Relaxed crystal structures

Zn3AsBr3 (Pm), relaxed in r2SCAN+rVV10:
{"group": "Pm", "cell": {"a": 6.621, "b": 4.077, "c": 6.914, "beta": 89.66}, "sites": [["Zn", "1a", 0, 0, 0], ["Zn", "1a", 0.4951, 0, 0.7298], ["Zn", "1b", 0.0366, 0.5, 0.5564], ["As", "1a", 0.1426, 0, 0.6887], ["Br", "1a", 0.637, 0, 0.0532], ["Br", "1b", 0.1205, 0.5, 0.1932], ["Br", "1b", 0.6455, 0.5, 0.5515]]}

Cd3AsBr3 (Pm), relaxed in r2SCAN+rVV10:
{"group": "Pm", "cell": {"a": 7.047, "b": 4.556, "c": 7.01, "beta": 78.07}, "sites": [["Cd", "1a", 0, 0, 0], ["Cd", "1a", 0.5445, 0, 0.8154], ["Cd", "1b", 0.1759, 0.5, 0.5424], ["As", "1a", 0.24, 0, 0.6754], ["Br", "1a", 0.6341, 0, 0.1658], ["Br", "1b", 0.1432, 0.5, 0.1652], ["Br", "1b", 0.754, 0.5, 0.6738]]}

Sn3AsBr3 (R3m), relaxed in r2SCAN+rVV10:
{"group": "R3m", "cell": {"a": 8.162, "c": 11.582}, "sites": [["As", "3a", 0, 0, 0], ["Sn", "9b", 0.3206, 0.1603, 0.1242], ["Br", "9b", 0.1658, 0.3316, 0.2976]]}

Sn3NBr3 (P-6), relaxed in r2SCAN+rVV10:
{"group": "P-6", "cell": {"a": 7.967, "c": 3.991}, "sites": [["Sn", "3j", 0.1125, 0.2941, 0], ["N", "1a", 0, 0, 0], ["Br", "3k", 0.3884, 0.331, 0.5]]}

Zn3SbBr3 (Pm), relaxed in r2SCAN+rVV10:
{"group": "Pm", "cell": {"a": 6.876, "b": 4.302, "c": 7.044, "beta": 86.5}, "sites": [["Zn", "1a", 0, 0, 0], ["Zn", "1a", 0.5365, 0, 0.7441], ["Zn", "1b", 0.0642, 0.5, 0.5358], ["Sb", "1a", 0.1793, 0, 0.6766], ["Br", "1a", 0.6491, 0, 0.0652], ["Br", "1b", 0.1081, 0.5, 0.1777], ["Br", "1b", 0.6874, 0.5, 0.5812]]}

In3SeBr3 (Pmc21), relaxed in r2SCAN+rVV10:
{"group": "Pmc2_1", "cell": {"a": 3.962, "b": 11.963, "c": 9.241}, "sites": [["In", "2a", 0, 0.7548, 0.035], ["In", "2b", 0.5, 0.0691, 0.0945], ["In", "2b", 0.5, 0.384, 0.8985], ["Se", "2b", 0.5, 0.8298, 0.1968], ["Br", "2b", 0.5, 0.6714, 0.8465], ["Br", "2a", 0, 0.9444, 0.8657], ["Br", "2a", 0, 0.5466, 0.161]]}

In3SeBr3 (P21), relaxed in r2SCAN+rVV10:
{"group": "P2_1", "cell": {"a": 8.662, "b": 7.535, "c": 7.71, "beta": 107.91}, "sites": [["In", "2a", 0.248, 0.25, 0.2199], ["In", "2a", 0.7141, 0.2496, 0.5027], ["In", "2a", 0.7292, 0.3396, 0.0783], ["Se", "2a", 0.4476, 1.0027, 0.2691], ["Br", "2a", 0.4166, 0.5319, 0.1947], ["Br", "2a", 0.1253, 0.3198, 0.4701], ["Br", "2a", 0.0238, 0.2456, 0.9112]]}

BaI3Br3 (Fmm2), relaxed in r2SCAN+rVV10:
{"group": "Fmm2", "cell": {"a": 11.666, "b": 11.224, "c": 17.482}, "sites": [["Ba", "8b", 0.25, 0.25, 0], ["Br", "8c", 0, 0.3284, 0.0596], ["I", "8c", 0, 0.3151, 0.2196], ["I", "8c", 0, 0.3112, 0.3811], ["Br", "8d", 0.1854, 0, 0.0987], ["I", "8d", 0.1885, 0, 0.2565], ["Br", "8d", 0.1824, 0, 0.4109]]}

CsI3Br3 (P1), relaxed in r2SCAN+rVV10:
{"group": "P1", "cell": {"a": 7.009, "b": 8.131, "c": 11.872, "alpha": 100.04, "beta": 101.72, "gamma": 61.42}, "sites": [["Cs", "1a", 0.588, 0.75, 0.113], ["Cs", "1a", 0.222, 0.5567, 0.4941], ["Br", "1a", 0.0141, 0.0208, -0.0056], ["Br", "1a", 0.2003, 0.5961, 0.1801], ["Br", "1a", 0.2212, 0.5552, 0.81], ["Br", "1a", 0.5835, 0.7547, 0.4279], ["Br", "1a", 0.8014, 0.3132, 0.6179], ["Br", "1a", 0.7326, 0.2722, 0.2701], ["I", "1a", 0.1355, 0.2995, 0.0823], ["I", "1a", 0.5946, 0.2964, 0.8997], ["I", "1a", 0.6947, 0.0418, 0.5308], ["I", "1a", 0.1277, 1.0429, 0.3468], ["I", "1a", 0.2687, 1.0117, 0.718], ["I", "1a", 0.6854, 0.7584, 0.7977]]}

KI3Br3 (P1), relaxed in r2SCAN+rVV10:
{"group": "P1", "cell": {"a": 5.35, "b": 4.401, "c": 28.258, "alpha": 91.29, "beta": 91.26, "gamma": 52.98}, "sites": [["K", "1a", 0.596, 0.809, 0], ["K", "1a", 0.4002, 0.2996, 0.4204], ["Br", "1a", 0.0001, 0.0245, 0.0596], ["Br", "1a", 0.6343, 0.0538, 0.2102], ["Br", "1a", 0.003, 0.0887, 0.3608], ["Br", "1a", 0.7976, 0.5103, 0.4799], ["Br", "1a", 0.1623, 0.5458, 0.6297], ["Br", "1a", 0.2023, 0.5884, 0.9394], ["I", "1a", 0.3077, 0.0446, 0.1362], ["I", "1a", 0.3143, 0.0651, 0.2843], ["I", "1a", 0.4847, 0.534, 0.5562], ["I", "1a", 0.5029, 0.5508, 0.705], ["I", "1a", 0.8541, 0.5561, 0.783], ["I", "1a", 0.5169, 0.5671, 0.8613]]}

NaI3Br3 (P1), relaxed in r2SCAN:
{"group": "P1", "cell": {"a": 4.67, "b": 4.427, "c": 29.76, "alpha": 87.1, "beta": 89.58, "gamma": 59.32}, "sites": [["Na", "1a", 0.605, 0.795, 0], ["Na", "1a", 0.3384, 0.3331, 0.4174], ["Br", "1a", -0.0364, 0.1043, 0.0487], ["Br", "1a", 0.5357, 0.0818, 0.2084], ["Br", "1a", -0.0111, 0.0272, 0.3685], ["Br", "1a", 0.6879, 0.6389, 0.4661], ["Br", "1a", 0.1469, 0.6022, 0.627], ["Br", "1a", 0.2738, 0.4843, 0.9506], ["I", "1a", 0.2228, 0.0946, 0.1317], ["I", "1a", 0.2364, 0.0522, 0.2853], ["I", "1a", 0.4418, 0.6225, 0.5497], ["I", "1a", 0.4919, 0.5736, 0.7048], ["I", "1a", 0.8505, 0.5439, 0.7852], ["I", "1a", 0.5297, 0.5125, 0.8663]]}

NaI3Br3 (P1), relaxed in r2SCAN+rVV10:
{"group": "P1", "cell": {"a": 4.571, "b": 4.264, "c": 29.545, "alpha": 87.62, "beta": 90.04, "gamma": 58.36}, "sites": [["Na", "1a", 0.605, 0.795, 0], ["Na", "1a", 0.3569, 0.3295, 0.4301], ["Br", "1a", 0.9681, 0.0956, 0.051], ["Br", "1a", 1.0025, 0.0333, 0.379], ["Br", "1a", 0.7113, 0.6246, 0.4805], ["Br", "1a", 0.1292, 0.5948, 0.6395], ["Br", "1a", 0.8434, 0.5376, 0.7909], ["Br", "1a", 0.2625, 0.4955, 0.9495], ["I", "1a", 0.2594, 0.0876, 0.1347], ["I", "1a", 0.6184, 0.0683, 0.2149], ["I", "1a", 0.2811, 0.0448, 0.2952], ["I", "1a", 0.4421, 0.6136, 0.5631], ["I", "1a", 0.4865, 0.566, 0.7152], ["I", "1a", 0.5315, 0.5145, 0.8672]]}

NaI3Br3 (P-1), relaxed in r2SCAN+rVV10:
{"group": "P-1", "cell": {"a": 4.572, "b": 4.263, "c": 59.09, "alpha": 87.62, "beta": 90.04, "gamma": 58.35}, "sites": [["I", "1a", 0, 0, 0], ["I", "1b", 0, 0, 0.5], ["Br", "2i", 0.357, 0.9713, 0.0379], ["I", "2i", 0.0453, 0.9476, 0.076], ["Br", "2i", 0.7764, 0.928, 0.1171], ["Na", "2i", 0.1189, 0.2274, 0.1424], ["Br", "2i", 0.482, 0.528, 0.1679], ["I", "2i", 0.7733, 0.5199, 0.2097], ["I", "2i", 0.1324, 0.5003, 0.2499], ["I", "2i", 0.7952, 0.4772, 0.29], ["Br", "2i", 0.5163, 0.4661, 0.3319], ["Na", "2i", 0.8709, 0.7621, 0.3574], ["Br", "2i", 0.2254, 0.057, 0.3827], ["I", "2i", 0.9557, 0.0473, 0.424], ["Br", "2i", 0.6423, 0.0296, 0.4622]]}

NaI3Br3 (Cm), relaxed in r2SCAN+rVV10:
{"group": "Cm", "cell": {"a": 7.638, "b": 4.358, "c": 30.009, "beta": 94.04}, "sites": [["Na", "2a", 0, 0, 0], ["Na", "2a", 0.1325, 0, 0.4302], ["Br", "2a", 0.3558, 0, 0.0502], ["Br", "2a", 0.4506, 0, 0.3803], ["Br", "2a", 0.814, 0, 0.4799], ["Br", "2a", 0.5189, 0, 0.6392], ["Br", "2a", 0.9521, 0, 0.7916], ["Br", "2a", 0.6547, 0, 0.9507], ["I", "2a", 0.5389, 0, 0.1339], ["I", "2a", 0.7585, 0, 0.215], ["I", "2a", 0.5846, 0, 0.2962], ["I", "2a", 0.6816, 0, 0.5625], ["I", "2a", 0.7354, 0, 0.7154], ["I", "2a", 0.789, 0, 0.8683]]}
